Relaxed crystal structures

CsScSe2 (R-3m), relaxed in r2SCAN+rVV10:
{"group": "R-3m", "cell": {"a": 4.014, "c": 24.694}, "sites": [["Cs", "3a", 0, 0, 0], ["Sc", "3b", 0, 0, 0.5], ["Se", "6c", 0, 0, 0.226]]}

CsSc2Se4 (R-3m), relaxed in r2SCAN+rVV10:
{"group": "R-3m", "cell": {"a": 7.571, "c": 26.391}, "sites": [["Cs", "6c", 0, 0, 0.1678], ["Sc", "3a", 0, 0, 0], ["Sc", "9e", 0.5, 0, 0], ["Se", "6c", 0, 0, 0.394], ["Se", "18h", 0.8337, 0.1663, 0.0593]]}

CsSc6Te6Se3 (P-31m), relaxed in r2SCAN+rVV10:
{"group": "P-31m", "cell": {"a": 6.929, "c": 12.578}, "sites": [["Cs", "1b", 0, 0, 0.5], ["Se", "1a", 0, 0, 0], ["Se", "2c", "1/3", "2/3", 0], ["Sc", "6k", 0.3322, 0, 0.1308], ["Te", "6k", 0.6636, 0, 0.262]]}

Cs3Sc4Se8 (R-3m), relaxed in r2SCAN+rVV10:
{"group": "R-3m", "cell": {"a": 7.804, "c": 25.399}, "sites": [["Cs", "9e", 0.5, 0, 0], ["Sc", "3b", 0, 0, 0.5], ["Sc", "9d", 0.5, 0, 0.5], ["Se", "6c", 0, 0, 0.2262], ["Se", "18h", 0.5011, 0.4989, 0.2264]]}

CsSc11Te8Se8 (R-3m), relaxed in r2SCAN+rVV10:
{"group": "R-3m", "cell": {"a": 7.911, "c": 47.157}, "sites": [["Cs", "3b", 0, 0, 0.5], ["Sc", "9e", 0.5, 0, 0], ["Se", "6c", 0, 0, 0.3661], ["Se", "18h", 0.4976, 0.5024, 0.3658], ["Sc", "6c", 0, 0, 0.2661], ["Sc", "18h", 0.5023, 0.4977, 0.2659], ["Te", "6c", 0, 0, 0.1033], ["Te", "18h", 0.5001, 0.4999, 0.1025]]}

KSc6Te6Se3 (P-31m), relaxed in r2SCAN+rVV10:
{"group": "P-31m", "cell": {"a": 6.931, "c": 11.684}, "sites": [["K", "1b", 0, 0, 0.5], ["Se", "1a", 0, 0, 0], ["Se", "2c", "1/3", "2/3", 0], ["Sc", "6k", 0.332, 0, 0.1408], ["Te", "6k", 0.6628, 0, 0.282]]}

CsSc12Te15 (P-62m), relaxed in r2SCAN+rVV10:
{"group": "P-62m", "cell": {"a": 7.191, "c": 19.556}, "sites": [["Cs", "1b", 0, 0, 0.5], ["Te", "3f", 0.3333, 0, 0], ["Sc", "2e", 0, 0, 0.0874], ["Sc", "4h", "1/3", "2/3", 0.0873], ["Te", "6i", 0.6667, 0, 0.1744], ["Sc", "2e", 0, 0, 0.2683], ["Sc", "4h", "1/3", "2/3", 0.2684], ["Te", "6i", 0.3351, 0, 0.3472]]}

CsSc16Te20 (P-6m2), relaxed in r2SCAN+rVV10:
{"group": "P-6m2", "cell": {"a": 8.289, "c": 19.581}, "sites": [["Cs", "1b", 0, 0, 0.5], ["Te", "1e", "2/3", "1/3", 0], ["Te", "3j", 0.1666, 0.8334, 0], ["Sc", "2g", 0, 0, 0.0876], ["Sc", "6n", 0.4997, 0.5003, 0.0875], ["Te", "2h", "1/3", "2/3", 0.1752], ["Te", "6n", 0.8332, 0.1668, 0.1746], ["Sc", "2g", 0, 0, 0.2687], ["Sc", "6n", 0.5016, 0.4984, 0.2696], ["Te", "2i", "2/3", "1/3", 0.3492], ["Te", "6n", 0.1674, 0.8326, 0.3471]]}

CsSc16Te20 (P-6m2), relaxed in PBEsol:
{"group": "P-6m2", "cell": {"a": 8.18, "c": 19.654}, "sites": [["Cs", "1b", 0, 0, 0.5], ["Te", "1e", "2/3", "1/3", 0], ["Te", "3j", 0.1667, 0.8333, 0], ["Sc", "2g", 0, 0, 0.0873], ["Sc", "6n", 0.4997, 0.5003, 0.0873], ["Te", "2h", "1/3", "2/3", 0.1744], ["Te", "6n", 0.8333, 0.1667, 0.1737], ["Sc", "2g", 0, 0, 0.2665], ["Sc", "6n", 0.5013, 0.4987, 0.2672], ["Te", "2i", "2/3", "1/3", 0.3464], ["Te", "6n", 0.1673, 0.8327, 0.3452]]}

CsSc16Te20 (C2/m), relaxed in r2SCAN+rVV10:
{"group": "C2/m", "cell": {"a": 21.478, "b": 4.155, "c": 26.336, "beta": 116.67}, "sites": [["Cs", "2a", 0, 0, 0], ["Te", "4i", 0.336, 0, -0.0003], ["Sc", "4i", 0.2586, 0, 0.0648], ["Te", "4i", 0.1913, 0, 0.141], ["Te", "4i", 0.527, 0, 0.1396], ["Te", "4i", 0.8585, 0, 0.1407], ["Sc", "4i", 0.3398, 0, 0.2119], ["Sc", "4i", 0.6759, 0, 0.21], ["Sc", "4i", 0.0092, 0, 0.206], ["Te", "4i", 0.8285, 0, 0.2866], ["Te", "4i", 0.1605, 0, 0.2853], ["Te", "4i", 0.4927, 0, 0.2816], ["Sc", "4i", 0.4275, 0, 0.3586], ["Sc", "4i", 0.7566, 0, 0.3581], ["Sc", "4i", 0.0852, 0, 0.3561], ["Te", "4i", 0.3529, 0, 0.4295], ["Te", "4i", 0.6826, 0, 0.4282], ["Te", "4i", 0.0169, 0, 0.4297], ["Sc", "4i", 0.8342, 0, 0.4999]]}

CsSc16Te20 (P2/m), relaxed in r2SCAN+rVV10:
{"group": "P2/m", "cell": {"a": 7.184, "b": 4.155, "c": 36.265, "beta": 90.34}, "sites": [["Cs", "1c", 0, 0, 0.5], ["Sc", "1a", 0, 0, 0], ["Sc", "1e", 0.5, 0.5, 0], ["Te", "2m", 0.3353, 0, 0.0475], ["Te", "2n", 0.8343, 0.5, 0.0462], ["Sc", "2m", -0.0051, 0, 0.0946], ["Sc", "2n", 0.5115, 0.5, 0.0954], ["Te", "2m", 0.6667, 0, 0.141], ["Te", "2n", 0.1732, 0.5, 0.1402], ["Sc", "2m", 0.0015, 0, 0.1865], ["Te", "2m", 0.3364, 0, 0.2314], ["Te", "2n", 0.8297, 0.5, 0.2321], ["Sc", "2m", 0.0074, 0, 0.2782], ["Sc", "2n", 0.4916, 0.5, 0.2769], ["Te", "2m", 0.6669, 0, 0.3252], ["Te", "2n", 0.1698, 0.5, 0.3262], ["Sc", "2m", 0.0045, 0, 0.3751], ["Sc", "2n", 0.5014, 0.5, 0.3763], ["Te", "2m", 0.339, 0, 0.4192], ["Te", "2n", 0.8369, 0.5, 0.4185]]}
